Relaxed structures: Fm-3m Ag(100) on Pm-3m ScPd3(100)

2 cells of Ag(100) on 1 of ScPd3(100), with [010] along [010]; the film is strained by −2.9% and −2.9% in the plane and +3.8% along its normal. The learned potential PET-MAD placed the film on the substrate, for up to three pairs of terminations. DFT then relaxed up to 6 Å on each side of the interface, with the rest of the substrate held and the rest of the film rigid, and the same atoms of each slab alone.

The interface (Ag12Pd9Sc3), relaxed in r2SCAN+rVV10:
24
Lattice="3.9657 0 0 0 3.9657 0 0 0 35.84" pbc="T T F"
Pd 1.98 0.001 6.688
Pd 3.964 1.983 6.688
Sc 0 0.001 8.544
Pd 1.982 1.985 8.617
Pd 1.981 0 10.576
Pd 3.965 1.983 10.577
Sc 3.965 0.001 12.516
Pd 1.982 1.983 12.518
Pd 1.982 0.001 14.512
Pd 3.965 1.983 14.512
Sc 3.965 0.001 16.338
Pd 1.982 1.984 16.528
Ag 1.983 0.001 18.585
Ag 0 1.984 18.585
Ag 1.983 1.985 20.703
Ag 0.001 0.002 20.756
Ag 1.983 0.002 22.866
Ag 0 1.984 22.866
Ag 0.002 0.003 25.001
Ag 1.985 1.985 25.001
Ag 3.961 1.98 27.125
Ag 1.978 3.962 27.125
Ag 1.978 1.98 29.218
Ag 3.961 3.963 29.218

The strained slab of Fm-3m Ag(100) alone (Ag12), relaxed in r2SCAN+rVV10:
12
Lattice="3.9657 0 0 0 3.9657 0 0 0 24" pbc="T T F"
Ag 1.982 0.002 6.724
Ag 3.965 1.985 6.724
Ag 0 0.001 8.817
Ag 1.983 1.984 8.817
Ag 1.985 0.002 10.94
Ag 0.002 1.985 10.94
Ag 0.004 0.003 13.059
Ag 1.987 1.986 13.059
Ag 3.963 1.98 15.183
Ag 1.98 3.963 15.183
Ag 1.98 1.981 17.276
Ag 3.963 3.964 17.276

The interface (Ag12Pd9Sc3), relaxed in r2SCAN+rVV10:
24
Lattice="3.9657 0 0 0 3.9657 0 0 0 35.84" pbc="T T F"
Sc 0 0 6.742
Pd 1.977 1.98 6.746
Pd 3.964 1.98 8.662
Pd 1.982 3.965 8.662
Pd 1.982 1.984 10.655
Sc 0 3.964 10.677
Pd 1.983 0 12.627
Pd 0 1.983 12.627
Sc 0.001 0 14.576
Pd 1.983 1.983 14.604
Pd 1.984 0.001 16.541
Pd 0.001 1.984 16.541
Ag 0.001 0.001 18.541
Ag 1.984 1.984 18.53
Ag 1.984 0.002 20.645
Ag 0.001 1.985 20.644
Ag 0.002 0.002 22.759
Ag 1.985 1.985 22.767
Ag 1.987 0.003 24.882
Ag 0.004 1.986 24.882
Ag 1.98 1.98 27.005
Ag 3.963 3.963 27.005
Ag 3.963 1.981 29.098
Ag 1.98 3.963 29.098
